Relaxed structures: Immm K2PtS2(001) on C2/c MgGeO3(110)

4 cells of K2PtS2(001) on 3 of MgGeO3(110), with [110] along [1-12]; the film is strained by +1.4% and −3.5% in the plane and +0.7% along its normal. The learned potential PET-MAD placed the film on the substrate, for up to three pairs of terminations. DFT then relaxed up to 6 Å on each side of the interface, with the rest of the substrate held and the rest of the film rigid, and the same atoms of each slab alone.

The interface (36 Ge, 40 K, 36 Mg, 108 O, 20 Pt and 40 S atoms), relaxed in r2SCAN+rVV10:
280
Lattice="4.2784 6.4606 0 -11.1576 6.4606 0 0 0 57.6" pbc="T T F"
O -6.721 6.324 7.209
O -1.575 6.324 7.209
O 3.57 6.324 7.209
O -2.164 3.426 7.84
O -8.176 9.886 7.84
O -3.031 9.886 7.84
Mg -1.411 1.532 7.868
Mg -7.423 7.993 7.868
Mg -2.278 7.993 7.868
Ge -6.634 4.982 8.232
Ge -1.489 4.982 8.232
Ge -7.501 11.442 8.232
O -9.143 7.484 8.569
O -3.998 7.484 8.569
O 1.147 7.484 8.569
O -4.909 4.701 8.818
O 0.236 4.701 8.818
O -5.776 11.161 8.818
Mg -3.791 2.863 8.996
Mg 1.354 2.863 8.996
Mg -4.658 9.323 8.996
O -0.392 1.97 9.502
O -6.404 8.431 9.502
O -1.259 8.431 9.502
Ge -9.213 6.108 9.594
Ge -4.068 6.108 9.594
Ge 1.077 6.108 9.594
O -7.523 5.46 9.794
O -2.378 5.46 9.794
O 2.767 5.46 9.794
O -2.849 2.823 10.81
O -8.861 9.283 10.81
O -3.716 9.283 10.81
Ge -1.157 2.24 11.006
Ge -7.169 8.701 11.006
Ge -2.024 8.701 11.006
O -9.927 6.398 11.128
O -4.782 6.398 11.128
O 0.363 6.398 11.128
O -5.435 3.661 11.685
O -0.29 3.661 11.685
O -6.302 10.121 11.685
Mg -6.479 5.563 11.751
Mg -1.334 5.563 11.751
Mg -7.346 12.023 11.751
O -1.259 0.991 12.204
O -7.271 7.452 12.204
O -2.126 7.452 12.204
Ge -3.748 3.405 12.255
Ge 1.397 3.405 12.255
Ge -4.615 9.865 12.255
O -8.14 4.865 12.666
O -2.995 4.865 12.666
O 2.15 4.865 12.666
Mg -9.032 6.662 12.963
Mg -3.887 6.662 12.963
Mg 1.258 6.662 12.963
O 1.306 2.096 13.389
O -4.706 8.557 13.389
O 0.439 8.557 13.389
O -5.641 5.879 13.716
O -0.495 5.879 13.716
O -6.508 12.339 13.716
Mg -0.447 1.313 14.142
Mg -6.46 7.774 14.142
Mg -1.314 7.774 14.142
O -1.339 3.11 14.439
O -7.352 9.57 14.439
O -2.206 9.57 14.439
Ge -5.735 4.582 14.875
Ge -0.589 4.582 14.875
O -8.213 6.976 14.88
O -3.068 6.976 14.88
O 2.077 6.976 14.88
Ge -6.602 11.042 14.875
Mg -3.02 2.398 15.292
Mg -9.032 8.858 15.292
Mg -3.887 8.858 15.292
O -4.033 4.308 15.431
O 1.113 4.308 15.431
O -4.9 10.769 15.431
O 0.444 1.504 15.953
O -5.568 7.965 15.953
O -0.422 7.965 15.953
Ge -8.307 5.743 16.107
Ge -3.162 5.743 16.107
Ge 1.983 5.743 16.107
O -6.605 5.173 16.347
O -1.46 5.172 16.347
O -7.472 11.633 16.347
O -2.007 2.424 17.208
O -8.02 8.884 17.208
O -2.874 8.884 17.208
Ge -0.305 1.853 17.448
Ge -6.318 8.314 17.448
Ge -1.172 8.314 17.448
O -9.057 6.092 17.602
O -3.912 6.092 17.602
O 1.233 6.092 17.602
O -4.58 3.288 18.124
O 0.565 3.288 18.124
O -5.447 9.749 18.124
Mg -5.593 5.199 18.262
Mg -0.448 5.199 18.262
Mg -6.46 11.659 18.262
O -0.4 0.62 18.675
Ge -2.878 3.015 18.68
O -6.412 7.081 18.675
O -1.266 7.081 18.675
Ge -8.89 9.475 18.68
Ge -3.745 9.475 18.68
O -7.274 4.487 19.116
O -2.128 4.487 19.116
O -8.14 10.947 19.116
Mg -8.165 6.283 19.412
Mg -3.02 6.283 19.412
Mg 2.125 6.283 19.412
O -8.985 8.178 19.839
O -3.839 8.178 19.839
O 1.306 8.178 19.839
O -4.774 5.5 20.165
O 0.371 5.5 20.165
O -5.641 11.961 20.165
Mg 0.419 0.935 20.592
Mg -5.593 7.395 20.592
Mg -0.447 7.395 20.592
O -0.492 2.713 20.858
O -6.49 9.181 20.863
O -1.356 9.185 20.877
Ge -4.878 4.19 21.3
Ge 0.255 4.18 21.285
Ge -5.735 10.644 21.292
O -7.354 6.598 21.363
O -2.214 6.602 21.38
O 2.93 6.599 21.352
Mg -2.159 2.032 21.762
Mg -8.148 8.485 21.758
Mg -3.01 8.489 21.796
O -3.199 3.936 21.914
O 1.944 3.909 21.882
O -4.061 10.391 21.918
O -9.825 7.617 22.416
O 0.442 7.642 22.434
Ge 2.821 5.337 22.534
O -4.692 7.628 22.455
Ge -7.457 5.36 22.577
Ge -2.323 5.362 22.595
O -6.638 11.225 22.749
O -5.762 4.775 22.767
O -0.626 4.753 22.753
O -1.1 2.1 23.695
O -7.097 8.58 23.728
O -1.977 8.585 23.777
Ge 0.592 1.459 23.923
Ge -5.398 7.932 23.987
Ge -0.292 7.935 23.958
O -3.019 5.608 24.146
O 2.077 5.596 24.061
O -8.207 5.65 24.099
Mg 0.318 4.752 24.55
Mg -5.674 11.213 24.546
Mg -4.808 4.758 24.578
O -3.71 2.881 24.75
O 1.42 2.865 24.753
O -4.593 9.361 24.777
O -10.64 6.592 25.036
O -0.305 6.586 25.031
O -5.491 6.592 25.078
Ge -1.971 2.61 25.221
Ge -7.978 9.081 25.242
Ge -2.85 9.073 25.346
O -1.251 4.113 25.735
O -6.419 4.155 25.718
Mg 3.038 6.037 25.703
O -7.289 10.617 25.728
Mg -7.224 6.036 25.793
Mg -1.962 6.052 25.869
O -1.803 1.329 26.345
O -2.849 7.706 26.351
O -7.875 7.805 26.372
K 0.753 1.662 27.416
K -4.608 6.786 28.178
K -2.821 3.057 28.325
K -6.452 9.879 28.299
S -2.053 5.889 29.613
Pt -7.536 5.043 29.845
Pt -1.603 8.222 29.846
S -3.76 9.207 29.822
S -5.365 4.085 29.923
Pt 0.121 4.99 29.922
S -9.716 5.956 29.858
S -7.063 7.35 30.033
S 0.544 7.285 29.996
S -0.292 2.677 30.088
S 2.316 4.136 30.063
Pt -9.237 8.269 30.115
K -4.501 6.636 31.73
K 3.159 6.632 31.669
K -2.854 3.411 31.771
K -6.264 9.885 31.781
K -8.42 6.617 32.833
K -0.722 6.619 32.792
K -2.418 9.867 32.765
K 1.016 3.42 32.881
S 0.211 0.887 34.622
Pt -1.979 1.789 34.621
S -4.171 2.692 34.622
S -1.509 4.117 34.622
Pt -3.699 5.02 34.621
S -5.891 5.922 34.622
S 1.827 5.922 34.622
S -3.229 7.347 34.622
Pt -5.419 8.25 34.621
S -7.611 9.152 34.622
S -4.949 10.578 34.622
Pt -7.139 11.48 34.621
K 1.019 3.405 36.432
K -8.419 6.636 36.432
K -0.701 6.636 36.432
K -2.421 9.866 36.432
K -2.84 3.405 37.499
K -4.56 6.635 37.499
K 3.158 6.635 37.499
K -6.28 9.866 37.499
S -0.312 2.692 39.309
S -5.368 4.117 39.31
S 2.35 4.117 39.31
Pt -7.558 5.02 39.308
Pt 0.16 5.02 39.308
S -9.75 5.922 39.309
S -2.032 5.922 39.309
S -7.088 7.347 39.31
S 0.63 7.347 39.31
Pt -9.278 8.25 39.308
Pt -1.56 8.25 39.308
S -3.752 9.152 39.309
K -2.84 3.405 41.119
K -4.56 6.636 41.119
K 3.158 6.636 41.119
K -6.28 9.866 41.119
K 1.019 3.405 42.187
K -8.419 6.635 42.187
K -0.701 6.635 42.187
K -2.421 9.866 42.187
S 0.211 0.887 43.997
Pt -1.979 1.789 43.995
S -4.171 2.692 43.996
S -1.509 4.117 43.997
Pt -3.699 5.02 43.995
S -5.891 5.922 43.996
S 1.827 5.922 43.996
S -3.229 7.347 43.997
Pt -5.419 8.25 43.995
S -7.611 9.152 43.996
S -4.949 10.578 43.997
Pt -7.139 11.48 43.995
K 1.019 3.406 45.827
K -8.418 6.636 45.827
K -0.7 6.636 45.827
K -2.42 9.866 45.827
K -2.848 3.406 46.831
K -4.568 6.637 46.831
K 3.15 6.637 46.831
K -6.287 9.867 46.831
S -0.311 2.7 48.709
S -5.377 4.118 48.722
S 2.341 4.118 48.722
Pt -7.562 5.023 48.718
Pt 0.156 5.023 48.718
S -9.748 5.93 48.709
S -2.03 5.93 48.709
S -7.097 7.348 48.722
S 0.621 7.348 48.722
Pt -9.282 8.254 48.718
Pt -1.564 8.254 48.718
S -3.75 9.16 48.709
K -2.836 3.414 50.291
K -4.556 6.644 50.291
K 3.162 6.644 50.291
K -6.276 9.875 50.291

The strained slab of Immm K2PtS2(001) alone (40 K, 20 Pt and 40 S atoms), relaxed in r2SCAN+rVV10:
100
Lattice="4.2784 6.4606 0 -11.1576 6.4606 0 0 0 35.84" pbc="T T F"
K -2.843 3.419 6.956
K -4.563 6.649 6.957
K 3.155 6.649 6.956
K -6.282 9.879 6.956
S -0.314 2.708 8.517
S -5.38 4.123 8.508
S 2.338 4.123 8.507
Pt -7.566 5.031 8.496
Pt 0.152 5.031 8.496
S -9.753 5.938 8.518
S -2.035 5.938 8.518
S -7.099 7.354 8.508
S 0.618 7.354 8.507
Pt -9.286 8.26 8.496
Pt -1.568 8.261 8.496
S -3.754 9.168 8.518
K -2.848 3.412 10.39
K -4.567 6.644 10.391
K 3.149 6.643 10.39
K -6.288 9.874 10.39
K 1.015 3.409 11.38
K -8.422 6.64 11.38
K -0.704 6.64 11.38
K -2.424 9.871 11.381
S 0.207 0.89 13.228
Pt -1.983 1.793 13.226
S -4.175 2.696 13.227
S -1.513 4.121 13.228
Pt -3.703 5.023 13.226
S -5.894 5.926 13.227
S 1.824 5.926 13.227
S -3.233 7.351 13.228
Pt -5.423 8.254 13.226
S -7.614 9.156 13.227
S -4.952 10.581 13.228
Pt -7.143 11.484 13.226
K 1.015 3.409 15.037
K -8.423 6.639 15.037
K -0.705 6.639 15.037
K -2.424 9.87 15.037
K -2.844 3.409 16.105
K -4.564 6.639 16.105
K 3.154 6.639 16.105
K -6.283 9.869 16.105
S -0.316 2.696 17.915
S -5.372 4.121 17.915
S 2.346 4.121 17.915
Pt -7.562 5.023 17.913
Pt 0.156 5.023 17.913
S -9.754 5.926 17.915
S -2.035 5.926 17.915
S -7.092 7.351 17.915
S 0.626 7.351 17.915
Pt -9.282 8.254 17.913
Pt -1.564 8.254 17.913
S -3.755 9.156 17.915
K -2.844 3.409 19.724
K -4.564 6.639 19.724
K 3.154 6.639 19.724
K -6.283 9.87 19.724
K 1.015 3.409 20.792
K -8.423 6.639 20.792
K -0.705 6.639 20.792
K -2.424 9.869 20.792
S 0.207 0.89 22.602
Pt -1.983 1.793 22.601
S -4.175 2.696 22.602
S -1.513 4.121 22.602
Pt -3.703 5.023 22.601
S -5.894 5.926 22.602
S 1.824 5.926 22.602
S -3.233 7.351 22.602
Pt -5.423 8.254 22.601
S -7.614 9.156 22.602
S -4.952 10.581 22.602
Pt -7.143 11.484 22.601
K 1.016 3.409 24.433
K -8.422 6.64 24.433
K -0.704 6.64 24.433
K -2.424 9.87 24.433
K -2.851 3.41 25.437
K -4.571 6.64 25.437
K 3.147 6.64 25.437
K -6.291 9.871 25.437
S -0.314 2.703 27.314
S -5.38 4.122 27.328
S 2.337 4.122 27.328
Pt -7.566 5.027 27.324
Pt 0.152 5.027 27.324
S -9.752 5.934 27.314
S -2.034 5.934 27.314
S -7.1 7.352 27.328
S 0.618 7.352 27.328
Pt -9.286 8.257 27.324
Pt -1.568 8.257 27.324
S -3.754 9.164 27.314
K -2.84 3.418 28.896
K -4.56 6.648 28.896
K 3.158 6.648 28.896
K -6.279 9.878 28.896
